Relaxed crystal structures

TaAsO5 (P-1), relaxed in r2SCAN:
{"group": "P-1", "cell": {"a": 6.713, "b": 6.583, "c": 5.234, "alpha": 102.91, "beta": 103.05, "gamma": 40.99}, "sites": [["Ta", "2i", 0.8768, 0.3785, 0.2787], ["As", "2i", 0.595, 0.1053, 0.2144], ["O", "2i", 0.8801, 0.0841, 0.2385], ["O", "2i", 0.5361, 0.681, 0.4797], ["O", "2i", 0.3337, 0.4494, 0.0421], ["O", "2i", 0.857, 0.7374, 0.3688], ["O", "2i", 0.2911, 0.1189, 0.121]]}

TaSbO5 (P-1), relaxed in r2SCAN:
{"group": "P-1", "cell": {"a": 6.888, "b": 6.864, "c": 5.48, "alpha": 102.77, "beta": 102.97, "gamma": 41.11}, "sites": [["Ta", "2i", 0.8734, 0.3902, 0.2788], ["Sb", "2i", 0.6055, 0.1019, 0.2202], ["O", "2i", 0.8986, 0.0934, 0.2473], ["O", "2i", 0.537, 0.6735, 0.4615], ["O", "2i", 0.3237, 0.457, 0.033], ["O", "2i", 0.8686, 0.7242, 0.379], ["O", "2i", 0.2802, 0.1263, 0.1251]]}

SnTa2TeO10 (P1), relaxed in r2SCAN:
{"group": "P1", "cell": {"a": 6.917, "b": 6.892, "c": 5.484, "alpha": 102.92, "beta": 103.17, "gamma": 40.89}, "sites": [["Ta", "1a", 0.8734, 0.3902, 0.2788], ["Ta", "1a", 0.1257, 0.6109, 0.7217], ["Sn", "1a", 0.6045, 0.1016, 0.2249], ["Te", "1a", 0.3935, 0.8952, 0.7829], ["O", "1a", 0.8963, 0.1017, 0.2419], ["O", "1a", 0.1006, 0.9131, 0.7467], ["O", "1a", 0.534, 0.6691, 0.4761], ["O", "1a", 0.4632, 0.3219, 0.5574], ["O", "1a", 0.2976, 0.4718, 0.0351], ["O", "1a", 0.6543, 0.5532, 0.9664], ["O", "1a", 0.8706, 0.7083, 0.3843], ["O", "1a", 0.1353, 0.2591, 0.6231], ["O", "1a", 0.2645, 0.124, 0.1121], ["O", "1a", 0.7033, 0.8691, 0.866]]}
